Relaxed point defects in SnGeTe2 (Pm)

Each is one defect in a periodic cell, named by the atoms that it adds and removes. Nearby atoms may have rearranged, and its site needn't be the most stable one. Unless it was free, the lattice is the bulk crystal's, which may come from another functional.

One Ge vacancy (Ge15Sn16Te32), relaxed in r2SCAN+rVV10:
63
Lattice="-0.5674 0 12.4544 8.6722 -8.6398 6.2549 16.7769 0 24.9642" pbc="T T T"
Te 2.086 -2.172 6.045
Te 6.573 -6.48 6.073
Sn 4.226 -4.314 6.237
Sn 8.696 -8.637 6.296
Te 4.335 -4.356 9.262
Te -0.173 -0.006 9.263
Ge 6.353 -2.354 9.448
Te 6.301 -6.48 12.314
Te 1.812 -2.165 12.277
Te 6.32 -2.186 12.28
Te 10.745 -6.48 12.383
Sn 8.459 -8.601 12.515
Sn 12.814 -8.591 12.546
Sn 8.459 -4.359 12.515
Sn 3.942 -4.312 12.467
Te 12.862 -8.614 15.543
Te 4.016 -4.328 15.486
Te 8.499 -4.314 15.518
Te 3.998 -0.016 15.509
Ge 10.559 -6.48 15.592
Ge 10.319 -2.203 15.707
Ge 5.871 -2.131 15.681
Te 10.503 -6.48 18.546
Te 14.94 -6.48 18.539
Te 10.484 -2.155 18.532
Te 6.005 -2.148 18.499
Sn 12.584 -8.623 18.736
Sn 8.128 -4.322 18.75
Sn 12.584 -4.337 18.736
Te 17.129 -8.637 21.754
Te 12.671 -4.304 21.764
Te 8.057 -4.182 21.757
Ge 14.499 -6.48 21.942
Ge 14.543 -2.189 21.936
Ge 9.962 -2.145 21.923
Te 14.665 -6.48 24.769
Te 19.166 -6.48 24.77
Te 14.678 -2.172 24.754
Te 10.191 -2.148 24.754
Sn 7.818 -0.002 24.928
Sn 12.33 -0.006 24.946
Sn 16.779 -8.632 24.958
Sn 12.247 -4.369 25
Sn 16.779 -4.327 24.958
Te 16.849 -8.594 27.982
Te 21.361 -8.631 27.996
Te 16.849 -4.366 27.982
Te 12.295 -4.346 27.997
Te 16.729 -0.138 28.012
Ge 14.11 -6.48 28.164
Ge 18.742 -6.48 28.194
Ge 18.634 -2.174 28.178
Ge 14.458 -1.966 28.158
Te 18.889 -6.48 31.01
Te 14.425 -2.134 30.989
Sn 16.49 -4.318 31.182
Sn 12.046 -0.008 31.176
Te 21.112 -8.604 34.226
Te 16.562 -4.323 34.208
Ge 18.405 -6.48 34.414
Ge 22.951 -6.48 34.441
Ge 18.423 -2.117 34.417
Ge 22.655 -6.48 40.655

Ga in place of one Ge atom (GaGe23Sn24Te48, charge -1), relaxed in r2SCAN+rVV10:
96
Lattice="9.5232 0 -12.4266 3.9105 -8.6398 12.4682 -3.9105 -8.6398 -12.4682" pbc="T T T"
Te 5.572 -8.742 -21.872
Sn 0.902 -8.645 -18.687
Sn 5.404 -8.617 -18.668
Te 0.891 -8.648 -15.665
Te 5.368 -12.966 -15.648
Te 5.361 -8.641 -15.646
Te 5.367 -4.327 -15.647
Ge 7.256 -6.475 -15.474
Ge 2.781 -10.794 -15.43
Ge 7.247 -10.79 -15.426
Ge 2.775 -6.476 -15.437
Te 7.407 -15.133 -12.607
Te 2.927 -10.812 -12.618
Te 7.393 -10.8 -12.619
Te 2.908 -6.492 -12.629
Te 7.393 -6.49 -12.594
Te 7.396 -2.185 -12.618
Sn 5.105 -12.961 -12.438
Sn -3.87 -8.665 -12.434
Sn 0.61 -8.642 -12.443
Sn 5.094 -8.624 -12.407
Sn 5.093 -4.337 -12.427
Te 0.617 -12.962 -9.436
Te 5.122 -12.989 -9.421
Te 9.485 -12.856 -9.407
Te 0.63 -8.649 -9.432
Te 5.044 -8.628 -9.413
Te 9.573 -8.61 -9.406
Te 0.633 -4.313 -9.426
Te 5.047 -4.324 -9.419
Te 9.568 -4.35 -9.402
Ga -1.835 -6.474 -9.299
Ge 7 -15.127 -9.186
Ge 7.079 -10.909 -9.187
Ge -2.035 -10.804 -9.226
Ge 2.509 -10.767 -9.206
Ge 2.575 -6.485 -9.205
Ge 6.899 -6.464 -9.212
Ge 7.055 -2.085 -9.192
Te 2.644 -15.13 -6.396
Te 7.124 -15.135 -6.372
Te -1.837 -10.81 -6.401
Te 2.642 -10.809 -6.389
Te 7.137 -10.829 -6.378
Te 2.659 -6.493 -6.387
Te 7.114 -6.492 -6.381
Te 2.64 -2.173 -6.388
Te 7.137 -2.16 -6.371
Te -1.828 -6.49 -6.309
Sn 0.338 -12.952 -6.222
Sn 4.811 -12.957 -6.212
Sn 9.32 -12.988 -6.202
Sn 0.322 -8.615 -6.216
Sn 4.829 -8.649 -6.232
Sn 9.291 -8.644 -6.208
Sn 0.324 -4.344 -6.222
Sn 4.828 -4.313 -6.235
Sn 9.289 -4.317 -6.203
Te 0.322 -12.96 -3.205
Te 4.793 -12.964 -3.193
Te 0.33 -8.644 -3.199
Te 4.796 -8.644 -3.194
Te 9.286 -8.649 -3.185
Te 0.331 -4.324 -3.195
Te 4.804 -4.325 -3.2
Ge 2.208 -15.112 -2.972
Ge 2.207 -10.793 -2.973
Ge 6.677 -10.795 -2.956
Ge 11.167 -10.798 -2.961
Ge 2.214 -6.475 -2.968
Ge 6.679 -6.47 -2.974
Ge 2.2 -2.15 -2.97
Ge 11.168 -6.478 -2.947
Te 2.345 -15.131 -0.171
Te 2.35 -10.806 -0.162
Te 6.832 -10.811 -0.15
Te 2.361 -6.492 -0.158
Te 6.842 -6.495 -0.157
Te 2.355 -2.179 -0.159
Sn 4.52 -12.96 0.035
Sn 0.034 -12.936 0.032
Sn 0.038 -8.622 0.005
Sn 4.538 -8.644 0.016
Sn 9.019 -8.647 0.029
Sn 0.044 -4.339 0.006
Sn 4.543 -4.32 0.015
Te 4.515 -8.634 3.033
Te 9.035 -8.634 3.045
Ge 1.884 -10.765 3.233
Ge 6.409 -10.808 3.266
Ge 1.957 -6.469 3.261
Ge 6.391 -6.468 3.257
Te 2.076 -10.811 6.057
Te 2.082 -6.492 6.075
Sn 4.249 -8.648 6.247
Te 4.226 -8.649 9.267

P in place of one Te atom (Ge12PSn12Te23, charge -1), loosely relaxed in r2SCAN+rVV10:
48
Lattice="4.7616 -8.6398 -6.2133 4.7616 8.6398 -6.2133 3.9105 0 12.4682" pbc="T T T"
Sn 9.536 0.017 -12.059
P 9.544 0.139 -9.298
Ge 7.402 1.701 -9.281
Te 7.158 2.182 -6.507
Te 7.132 -2.161 -6.401
Sn 9.252 -0.016 -6.319
Sn 4.782 -4.33 -6.212
Sn 4.837 -0.024 -6.246
Sn 4.814 4.305 -6.189
Te 4.768 -4.28 -3.206
Te 4.86 0.025 -3.222
Te 9.217 0.149 -3.242
Te 4.772 4.506 -3.179
Ge 6.521 -6.751 -3.007
Ge 6.726 -2.295 -3.028
Ge 6.847 1.976 -3.03
Ge 6.447 6.727 -2.957
Te 6.829 -6.465 -0.165
Te 6.86 -2.154 -0.204
Te 2.363 -2.111 -0.211
Te 2.36 2.174 -0.156
Te 6.88 2.169 -0.243
Te 11.311 2.191 -0.154
Te 6.814 6.545 -0.182
Te 11.351 -2.138 -0.14
Sn 4.513 -4.327 0.003
Sn 8.997 -4.346 0.008
Sn 4.523 -0.019 0.026
Sn 9.029 -0.042 -0.018
Sn 4.523 4.284 -0.003
Sn 8.983 4.317 0.048
Te 9.015 -4.271 3.046
Te 4.53 -4.212 3.02
Te 9.108 0.026 2.996
Te 4.519 0.064 3.036
Te 4.584 4.356 3.033
Te 8.911 4.494 3.072
Ge 6.373 -6.511 3.182
Ge 10.977 -2.311 3.215
Ge 6.464 -2.22 3.229
Ge 6.583 6.297 3.241
Ge 6.45 2.079 3.251
Te 6.578 -2.122 6.017
Te 6.585 2.176 6.036
Sn 4.218 0.001 6.32
Te 4.22 0.107 9.344
Ge 6.092 -2.172 9.483
Ge 6.153 2.098 9.517

P in place of one Te atom (Ge12PSn12Te23, charge +1), relaxed in r2SCAN+rVV10:
48
Lattice="4.7616 -8.6398 -6.2133 4.7616 8.6398 -6.2133 3.9105 0 12.4682" pbc="T T T"
Te 9.577 0.102 -9.388
Ge 7.1 -2.255 -9.223
Ge 7.099 2.023 -9.228
Te 7.195 -2.119 -6.426
Te 7.164 2.158 -6.428
Sn 4.785 -4.252 -6.213
Sn 4.814 -0.034 -6.236
Sn 9.436 0.162 -6.191
Sn 4.749 4.313 -6.191
Sn 4.785 8.601 -6.23
Te 4.913 0.064 -3.18
Te 9.319 0.095 -3.165
Te 4.821 4.367 -3.183
Te 4.794 -4.19 -3.145
Ge 6.738 -2.189 -2.984
Ge 6.885 2.024 -3.01
Ge 6.726 6.4 -2.997
Ge 6.707 -6.462 -2.74
P 6.732 -6.452 -0.263
Te 2.398 -2.185 -0.223
Te 6.842 -2.184 -0.17
Te 11.322 -2.196 -0.179
Te 2.351 2.162 -0.2
Te 6.907 2.172 -0.196
Te 11.322 2.173 -0.171
Te 6.851 6.481 -0.207
Sn 8.698 -4.589 -0.004
Sn 4.66 -4.486 0.041
Sn 4.458 -0.001 -0.012
Sn 9.009 -0.042 0.038
Sn 4.481 4.302 0.023
Sn 9.015 4.322 0.025
Te 4.524 -4.192 3.045
Te 4.537 0.06 3.039
Te 9.042 -4.251 3.055
Te 9.061 0.052 3.057
Te 4.579 4.339 3.053
Te 9.019 4.403 3.072
Ge 6.422 -2.146 3.227
Ge 6.466 2.082 3.232
Ge 6.469 -6.527 3.251
Ge 6.534 6.325 3.257
Te 6.554 -2.094 6.018
Te 6.573 2.134 6.047
Sn 3.908 0.248 6.212
Te 4.157 0.121 9.231
Ge 6.16 -2.215 9.449
Ge 6.107 2.153 9.469

Ag in place of one Sn atom (AgGe12Sn11Te24, charge -1), relaxed in r2SCAN+rVV10:
48
Lattice="4.7616 -8.6398 -6.2133 4.7616 8.6398 -6.2133 3.9105 0 12.4682" pbc="T T T"
Ag 9.495 0.035 -12.324
Te 9.548 0.058 -9.439
Ge 7.082 2.034 -9.236
Te 7.131 -2.153 -6.414
Te 7.142 2.185 -6.446
Sn 9.313 0.006 -6.26
Sn 4.817 -0.023 -6.218
Sn 4.804 4.32 -6.197
Te 4.797 -4.243 -3.204
Te 4.812 0.063 -3.192
Te 9.258 0.083 -3.197
Te 4.809 4.407 -3.183
Ge 6.713 -6.573 -2.956
Ge 6.745 -2.256 -2.994
Ge 6.764 2.054 -2.977
Ge 6.707 6.45 -2.954
Te 6.827 -6.457 -0.152
Te 2.318 -2.077 -0.221
Te 6.863 -2.127 -0.197
Te 11.383 -2.103 -0.181
Te 2.3 2.103 -0.193
Te 6.865 2.161 -0.193
Te 11.372 2.151 -0.184
Te 6.858 6.482 -0.195
Sn 4.477 -4.276 -0.028
Sn 9.047 -4.274 -0.021
Sn 4.496 -0.02 0.04
Sn 9.044 -0.012 -0.006
Sn 4.472 4.253 0.009
Sn 9.033 4.261 0.044
Te 4.522 -4.266 3.023
Te 8.983 -4.25 3.033
Te 9.025 0.078 3.032
Te 4.506 4.376 3.042
Te 8.991 4.41 3.049
Te 4.511 0.066 3.058
Ge 6.415 -6.541 3.24
Ge 6.446 -2.265 3.238
Ge 10.938 -2.253 3.251
Ge 6.452 2.063 3.253
Ge 6.474 6.374 3.264
Te 6.569 -2.143 6.031
Te 6.591 2.18 6.033
Sn 8.681 -4.341 6.22
Sn 4.203 -0.026 6.338
Te 4.224 0.064 9.368
Ge 6.148 -2.205 9.479
Ge 6.159 2.059 9.489

Tl in place of one Ge atom (Ge11Sn12Te24Tl, charge -1), relaxed in r2SCAN+rVV10:
48
Lattice="4.7616 -8.6398 -6.2133 4.7616 8.6398 -6.2133 3.9105 0 12.4682" pbc="T T T"
Sn 9.53 -0.003 -12.373
Te 9.323 -0.12 -9.381
Ge 7.099 -2.227 -9.19
Te 7.14 -2.145 -6.367
Te 7.145 2.177 -6.431
Sn 4.826 -0.016 -6.228
Sn 9.287 -0.006 -6.209
Sn 4.828 4.299 -6.223
Te 4.656 -4.09 -3.185
Te 4.824 0.086 -3.197
Te 9.275 0.078 -3.171
Te 4.785 4.341 -3.188
Tl 6.86 -6.527 -3.104
Ge 2.279 -2.255 -2.973
Ge 6.673 -2.192 -3.006
Ge 6.783 2.069 -2.968
Ge 6.66 6.378 -2.999
Te 2.405 2.213 -0.267
Te 2.366 -2.116 -0.174
Te 6.85 -2.136 -0.18
Te 6.871 2.181 -0.176
Te 6.862 6.522 -0.213
Te 11.336 -2.145 -0.142
Te 11.314 2.198 -0.098
Sn 8.949 -4.358 0.043
Sn 4.54 -4.336 -0.005
Sn 4.529 -0.013 -0.009
Sn 9.026 -0.014 0.006
Sn 4.55 4.324 0.03
Sn 9.025 4.314 0.013
Te 6.819 -6.452 0.095
Te 4.485 -4.241 3.038
Te 4.638 -0.014 3.02
Te 4.587 4.411 3.041
Te 8.96 -4.299 3.072
Te 8.973 0.038 3.057
Te 8.994 4.399 3.052
Ge 6.488 -6.539 3.184
Ge 6.466 -2.264 3.216
Ge 6.546 2.026 3.237
Ge 10.954 1.995 3.211
Ge 6.499 6.418 3.267
Te 6.573 -2.121 6.029
Te 6.589 2.174 6.024
Sn 8.677 -4.306 6.244
Sn 4.224 0.019 6.301
Te 4.182 0.093 9.294
Ge 6.103 2.127 9.438

Bi in place of one Te atom (BiGe24Sn24Te47, charge -1), relaxed in r2SCAN+rVV10:
96
Lattice="9.5232 0 -12.4266 3.9105 -8.6398 12.4682 -3.9105 -8.6398 -12.4682" pbc="T T T"
Bi 5.526 -8.625 -21.856
Sn 5.404 -8.653 -18.661
Sn 0.893 -8.647 -18.672
Te 0.89 -8.643 -15.661
Te 5.375 -4.324 -15.651
Te 5.369 -12.958 -15.636
Te 5.366 -8.64 -15.623
Ge 2.791 -10.795 -15.44
Ge 7.25 -10.789 -15.406
Ge 2.775 -6.482 -15.42
Ge 7.256 -6.477 -15.412
Te 7.407 -15.121 -12.618
Te 2.927 -10.805 -12.63
Te 7.406 -10.805 -12.598
Te 2.926 -6.489 -12.62
Te 7.409 -6.49 -12.599
Te 7.411 -2.175 -12.628
Sn 5.102 -12.953 -12.4
Sn -3.864 -8.637 -12.425
Sn 0.617 -8.639 -12.427
Sn 5.102 -8.641 -12.435
Sn 5.109 -4.323 -12.428
Te 0.64 -12.969 -9.448
Te 5.045 -12.908 -9.414
Te 9.587 -12.941 -9.411
Te 0.624 -8.627 -9.436
Te 5.067 -8.624 -9.414
Te 9.594 -8.638 -9.417
Te 0.612 -4.303 -9.439
Te 5.095 -4.324 -9.427
Te 9.57 -4.334 -9.403
Ge 2.581 -10.854 -9.218
Ge -2.039 -10.771 -9.192
Ge 6.933 -10.796 -9.197
Ge -2.002 -6.51 -9.207
Ge 2.501 -6.47 -9.216
Ge 6.961 -6.452 -9.197
Ge 7.051 -2.098 -9.159
Ge 7.078 -15.279 -9.148
Te 7.132 -15.153 -6.362
Te 2.647 -15.129 -6.407
Te -1.832 -10.817 -6.391
Te 2.662 -10.821 -6.404
Te 7.125 -10.81 -6.378
Te -1.826 -6.493 -6.386
Te 2.648 -6.487 -6.396
Te 7.123 -6.488 -6.376
Te 2.644 -2.176 -6.408
Te 7.134 -2.166 -6.351
Sn 0.342 -12.96 -6.237
Sn 4.827 -12.978 -6.225
Sn 9.299 -12.969 -6.208
Sn 0.344 -8.646 -6.25
Sn 4.818 -8.642 -6.218
Sn 9.294 -8.643 -6.212
Sn 0.334 -4.332 -6.233
Sn 4.819 -4.319 -6.233
Sn 9.295 -4.324 -6.186
Te 0.334 -12.957 -3.22
Te 4.801 -12.962 -3.197
Te 0.334 -8.642 -3.214
Te 4.81 -8.638 -3.2
Te 9.294 -8.644 -3.186
Te 0.327 -4.323 -3.213
Te 4.817 -4.322 -3.208
Ge 2.214 -15.117 -2.988
Ge 2.222 -10.795 -2.981
Ge 6.689 -10.797 -2.973
Ge 11.182 -10.802 -2.958
Ge 2.212 -6.477 -2.988
Ge 6.701 -6.466 -2.973
Ge 2.209 -2.144 -2.984
Ge 11.179 -6.476 -2.945
Te 2.355 -15.128 -0.181
Te 2.366 -10.804 -0.174
Te 6.847 -10.808 -0.164
Te 2.366 -6.491 -0.177
Te 6.851 -6.49 -0.158
Te 2.357 -2.166 -0.183
Sn 0.063 -12.96 0.01
Sn 4.529 -12.965 0.014
Sn 0.059 -8.64 -0.002
Sn 4.549 -8.639 0.014
Sn 9.028 -8.643 0.027
Sn 0.064 -4.321 0.008
Sn 4.534 -4.314 0.003
Te 4.536 -8.63 3.02
Te 9.032 -8.668 3.055
Ge 1.947 -10.802 3.24
Ge 6.411 -10.81 3.244
Ge 1.945 -6.483 3.245
Ge 6.422 -6.459 3.237
Te 2.078 -10.81 6.055
Te 2.087 -6.492 6.056
Sn 4.261 -8.645 6.244
Te 4.233 -8.638 9.244

Sb in place of one Te atom (Ge12SbSn12Te23, charge -1), relaxed in r2SCAN+rVV10:
48
Lattice="4.7616 -8.6398 -6.2133 4.7616 8.6398 -6.2133 3.9105 0 12.4682" pbc="T T T"
Sn 9.543 -0.004 -12.32
Sb 9.468 0.056 -9.359
Ge 7.064 -2.226 -9.192
Ge 7.165 1.878 -9.238
Te 7.146 -2.14 -6.391
Te 7.149 2.174 -6.44
Sn 4.8 -4.337 -6.211
Sn 4.818 -0.012 -6.221
Sn 9.278 -0.013 -6.227
Sn 4.814 4.311 -6.217
Te 4.799 -4.247 -3.194
Te 4.816 0.068 -3.199
Te 9.267 0.109 -3.189
Te 4.768 4.401 -3.191
Ge 6.667 -6.634 -2.996
Ge 6.738 -2.253 -2.993
Ge 6.763 2.063 -2.991
Ge 6.587 6.509 -2.955
Te 6.858 -6.463 -0.181
Te 2.38 -2.125 -0.223
Te 6.858 -2.14 -0.187
Te 11.342 -2.136 -0.183
Te 2.368 2.18 -0.181
Te 6.866 2.182 -0.198
Te 6.832 6.522 -0.17
Te 11.324 2.193 -0.14
Sn 4.519 -4.338 0.005
Sn 9 -4.337 0.032
Sn 4.516 -0.011 0.021
Sn 9.021 -0.03 -0.013
Sn 4.521 4.292 0.008
Sn 8.991 4.323 0.04
Te 4.546 -4.263 3.027
Te 9.03 0.026 3.036
Te 4.495 0.069 3.03
Te 4.551 4.386 3.031
Te 8.989 -4.256 3.056
Te 8.942 4.44 3.051
Ge 6.438 -6.526 3.241
Ge 6.473 -2.266 3.23
Ge 6.428 2.074 3.24
Ge 6.536 6.346 3.21
Te 6.586 -2.132 6.018
Te 6.578 2.18 6.032
Sn 4.235 -0.003 6.271
Te 4.231 0.082 9.274
Ge 6.137 -2.231 9.459
Ge 6.155 2.086 9.488

As in place of one Te atom (AsGe12Sn12Te23, charge -1), relaxed in r2SCAN+rVV10:
48
Lattice="4.7616 -8.6398 -6.2133 4.7616 8.6398 -6.2133 3.9105 0 12.4682" pbc="T T T"
Sn 9.54 0.011 -12.15
As 9.528 0.106 -9.327
Ge 7.324 1.753 -9.277
Te 7.154 2.183 -6.492
Te 7.137 -2.156 -6.398
Sn 9.256 -0.019 -6.296
Sn 4.783 -4.329 -6.206
Sn 4.831 -0.02 -6.24
Sn 4.814 4.303 -6.192
Te 4.776 -4.255 -3.2
Te 4.85 0.036 -3.214
Te 9.227 0.146 -3.228
Te 4.771 4.462 -3.178
Ge 6.574 -6.712 -3.006
Ge 6.722 -2.27 -3.019
Ge 6.838 1.989 -3.016
Ge 6.509 6.626 -2.955
Te 6.838 -6.461 -0.17
Te 2.364 -2.112 -0.212
Te 6.857 -2.149 -0.199
Te 11.352 -2.139 -0.15
Te 2.365 2.183 -0.168
Te 6.879 2.172 -0.227
Te 11.311 2.197 -0.153
Te 6.825 6.537 -0.175
Sn 4.511 -4.329 0.006
Sn 8.994 -4.344 0.012
Sn 4.519 -0.013 0.025
Sn 9.026 -0.043 -0.016
Sn 4.526 4.286 -0.002
Sn 8.984 4.317 0.045
Te 9.014 -4.263 3.047
Te 4.521 -4.21 3.025
Te 9.086 0.021 3.006
Te 4.507 0.074 3.038
Te 4.578 4.356 3.032
Te 8.925 4.471 3.069
Ge 6.382 -6.514 3.202
Ge 10.985 -2.297 3.228
Ge 6.458 -2.223 3.232
Ge 6.441 2.082 3.248
Ge 6.585 6.286 3.237
Te 6.579 -2.121 6.018
Te 6.584 2.178 6.036
Sn 4.221 0.002 6.309
Te 4.211 0.108 9.333
Ge 6.099 -2.182 9.48
Ge 6.147 2.103 9.505

As in place of one Te atom (AsGe12Sn12Te23, charge +1), loosely relaxed in r2SCAN+rVV10:
48
Lattice="4.7616 -8.6398 -6.2133 4.7616 8.6398 -6.2133 3.9105 0 12.4682" pbc="T T T"
Sn 9.485 0.02 -12.099
As 9.495 0.155 -9.276
Ge 7.368 1.75 -9.297
Ge 7.148 -2.28 -9.224
Te 7.157 2.164 -6.489
Te 7.193 -2.197 -6.389
Sn 9.251 -0.019 -6.318
Sn 4.835 -0.038 -6.246
Sn 4.813 4.278 -6.184
Te 4.738 -4.189 -3.191
Te 4.956 -0.022 -3.21
Te 9.284 0.081 -3.213
Te 4.851 4.361 -3.165
Ge 6.468 -6.579 -3
Ge 6.749 -2.236 -3.01
Ge 6.923 1.951 -3.045
Ge 6.643 6.443 -2.98
Te 6.76 -6.406 -0.153
Te 6.898 -2.164 -0.176
Te 11.376 -2.173 -0.172
Te 2.277 -2.066 -0.169
Te 6.911 2.117 -0.232
Te 2.367 2.179 -0.162
Te 6.804 6.529 -0.169
Te 11.259 2.228 -0.149
Sn 4.429 -4.272 0.016
Sn 8.989 -4.34 0.016
Sn 9.03 -0.057 0.002
Sn 4.489 0.004 0.022
Sn 4.547 4.248 0.029
Sn 8.954 4.33 0.03
Te 9.155 -0.033 3.038
Te 4.538 0.129 3.045
Te 4.702 4.284 3.05
Te 9.084 -4.263 3.05
Te 4.377 -4.063 3.065
Te 8.956 4.477 3.08
Ge 6.42 -6.557 3.231
Ge 6.348 -2.088 3.22
Ge 6.647 6.264 3.197
Ge 6.509 2.106 3.256
Te 6.53 -2.098 6.046
Te 6.623 2.137 6.065
Sn 8.641 -4.287 6.244
Sn 4.154 0.038 6.328
Te 4.125 0.213 9.364
Ge 6.029 -2.105 9.506
Ge 6.115 2.178 9.491

Na in place of one Sn atom (Ge12NaSn11Te24, charge -1), relaxed in r2SCAN+rVV10:
48
Lattice="4.7616 -8.6398 -6.2133 4.7616 8.6398 -6.2133 3.9105 0 12.4682" pbc="T T T"
Te 9.488 0.081 -9.388
Ge 7.076 2.021 -9.216
Te 7.12 -2.147 -6.4
Te 7.116 2.185 -6.413
Sn 9.293 0.008 -6.257
Sn 4.823 -0.025 -6.221
Sn 4.812 4.339 -6.197
Te 4.782 -4.25 -3.198
Te 4.805 0.061 -3.2
Te 9.237 0.103 -3.163
Te 4.796 4.407 -3.181
Ge 6.73 -2.264 -2.988
Ge 6.762 2.049 -2.978
Ge 6.676 -6.586 -2.937
Ge 6.689 6.459 -2.932
Te 2.392 -2.121 -0.269
Te 6.855 -2.14 -0.189
Te 11.325 -2.129 -0.151
Te 2.37 2.161 -0.192
Te 6.867 2.178 -0.186
Te 6.863 6.514 -0.186
Te 6.837 -6.466 -0.138
Te 11.328 2.177 -0.148
Sn 4.512 -4.324 -0.027
Sn 9.053 -4.293 -0.018
Na 0.107 0 -0.032
Sn 4.526 -0.015 0.007
Sn 9.031 -0.017 0.004
Sn 4.52 4.301 0.017
Sn 9.034 4.283 0.049
Te 4.493 -4.256 3.027
Te 8.974 -4.259 3.045
Te 4.503 0.054 3.03
Te 4.493 4.372 3.046
Te 9.006 0.073 3.055
Te 8.965 4.414 3.056
Ge 6.437 -2.271 3.228
Ge 6.387 -6.524 3.274
Ge 10.915 -2.257 3.264
Ge 6.448 2.054 3.251
Ge 6.452 6.378 3.3
Te 6.581 -2.139 6.023
Te 6.606 2.181 6.034
Sn 8.678 -4.357 6.219
Sn 4.245 -0.014 6.275
Te 4.252 0.068 9.286
Ge 6.162 -2.244 9.433
Ge 6.187 2.07 9.484

Cu in place of one Sn atom (CuGe12Sn11Te24, charge -1), relaxed in r2SCAN+rVV10:
48
Lattice="4.7616 -8.6398 -6.2133 4.7616 8.6398 -6.2133 3.9105 0 12.4682" pbc="T T T"
Te 9.468 0.128 -9.437
Ge 7.178 1.94 -9.197
Ge 7.074 -2.239 -9.147
Te 7.143 -2.123 -6.359
Sn 9.336 0.006 -6.36
Te 7.147 2.194 -6.374
Sn 4.836 -0.01 -6.221
Sn 4.815 4.287 -6.125
Te 4.835 0.064 -3.176
Te 4.776 -4.225 -3.144
Te 9.221 0.153 -3.147
Te 4.761 4.433 -3.108
Ge 2.399 -2.282 -2.997
Ge 6.837 1.993 -2.956
Ge 6.675 -6.543 -2.903
Ge 6.721 -2.218 -2.942
Ge 2.229 2.203 -2.867
Ge 6.707 6.426 -2.893
Te 2.357 -2.036 -0.222
Te 11.418 -2.002 -0.154
Te 6.886 2.197 -0.16
Te 6.877 6.525 -0.161
Te 6.843 -6.377 -0.107
Te 6.849 -2.1 -0.14
Te 2.305 2.171 -0.102
Te 11.354 2.168 -0.073
Sn 4.491 -4.283 0.016
Sn 9.08 -4.247 -0.018
Sn 9.031 0.016 0.005
Sn 4.519 0.051 0.025
Sn 4.476 4.248 0.046
Sn 9.095 4.263 0.046
Te 4.442 -4.16 3.075
Te 8.981 -4.22 3.103
Te 4.497 0.101 3.066
Te 9.031 0.093 3.074
Te 4.452 4.344 3.102
Te 8.986 4.467 3.09
Ge 6.39 -2.186 3.252
Ge 6.455 2.085 3.292
Ge 6.382 6.401 3.288
Ge 6.413 -6.509 3.361
Cu 8.801 6.781 4.544
Te 6.558 -2.093 6.051
Te 6.591 2.2 6.072
Sn 8.66 -4.332 6.23
Sn 4.209 0.016 6.323
Te 4.109 0.282 9.329

Cu in place of one Sn atom (CuGe12Sn11Te24, charge -3), loosely relaxed in r2SCAN+rVV10:
48
Lattice="4.7616 -8.6398 -6.2133 4.7616 8.6398 -6.2133 3.9105 0 12.4682" pbc="T T T"
Te 9.369 -0.033 -9.527
Ge 7.124 -2.356 -9.259
Ge 7.186 1.947 -9.339
Sn 9.324 0.028 -6.481
Te 7.032 2.15 -6.468
Te 7.071 -2.196 -6.394
Sn 4.808 4.293 -6.263
Te 4.23 -4.514 -3.216
Te 4.69 0.06 -3.224
Te 9.125 0.125 -3.18
Te 4.691 4.386 -3.213
Ge 7.12 -2.966 -2.964
Ge 2.477 1.89 -2.984
Ge 6.764 1.958 -3.021
Ge 6.627 6.442 -2.958
Ge 6.698 -5.529 -2.699
Te 6.838 -2.222 -0.276
Te 2.191 -2.025 -0.29
Te 6.784 2.145 -0.215
Te 6.806 6.515 -0.221
Sn 4.305 -4.241 -0.072
Sn 4.523 -0.104 -0.098
Sn 8.981 -0.068 -0.084
Te 2.307 2.083 -0.094
Te 11.223 2.129 -0.144
Te 6.678 -6.357 -0.014
Sn 9.161 -4.271 -0.026
Te 11.32 -2.084 -0.036
Sn 4.47 4.229 -0.038
Sn 9.027 4.232 -0.014
Cu 2.141 1.079 2.348
Te 4.452 -0.032 2.946
Te 4.346 -4.283 3.025
Te 8.944 -4.291 3.029
Te 8.736 -0.063 3.022
Te 4.879 4.541 2.954
Te 8.866 4.489 3.045
Ge 6.608 -2.341 3.117
Ge 6.193 -6.445 3.218
Ge 6.551 1.825 3.185
Ge 6.751 6.526 3.36
Te 6.51 -2.176 5.941
Te 6.586 2.131 6.008
Sn 8.657 -4.425 6.136
Sn 8.72 -0.115 6.17
Sn 4.181 0.019 6.185
Te 4.273 0.089 9.206
Ge 6.063 -2.139 9.413

Cu in place of one Sn atom (CuGe12Sn11Te24, charge -2, atomic moments summing to 0.6 μB), loosely relaxed in r2SCAN+rVV10:
48
Lattice="4.7616 -8.6398 -6.2133 4.7616 8.6398 -6.2133 3.9105 0 12.4682" pbc="T T T"
Te 9.356 -0.021 -9.544
Ge 7.132 1.992 -9.265
Sn 9.333 0.05 -6.492
Te 7.096 -2.174 -6.409
Te 7.058 2.183 -6.444
Sn 4.799 4.317 -6.228
Te 4.369 -4.416 -3.188
Te 4.707 0.035 -3.248
Te 9.099 0.133 -3.201
Te 4.655 4.383 -3.193
Ge 6.926 -2.833 -3.009
Ge 2.429 1.866 -3.019
Ge 6.748 1.944 -3.022
Ge 6.563 6.455 -2.954
Ge 6.769 -5.703 -2.717
Te 6.857 -2.215 -0.297
Te 2.227 -2.033 -0.265
Te 11.241 2.137 -0.156
Te 6.808 2.158 -0.209
Te 6.796 6.525 -0.214
Te 6.744 -6.345 -0.051
Te 11.371 -2.063 -0.145
Sn 4.546 -0.1 -0.111
Sn 9.01 -0.061 -0.111
Te 2.322 2.084 -0.144
Sn 4.343 -4.222 -0.044
Sn 9.192 -4.239 -0.005
Sn 4.485 4.224 -0.025
Sn 9.024 4.248 0.004
Cu 2.128 0.933 2.235
Te 4.492 -0.029 2.932
Te 4.383 -4.265 3.036
Te 8.837 0.02 3.007
Te 4.72 4.457 3.007
Te 8.931 -4.308 3.057
Te 8.863 4.447 3.056
Ge 6.21 -6.459 3.248
Ge 10.956 -2.378 3.249
Ge 6.535 -2.348 3.185
Ge 6.56 1.865 3.188
Ge 6.693 6.426 3.296
Te 6.538 -2.157 5.982
Te 6.593 2.148 6.023
Sn 8.735 -0.081 6.149
Sn 8.663 -4.438 6.154
Sn 4.192 0.019 6.203
Te 4.235 0.036 9.231
Ge 6.052 -2.156 9.434
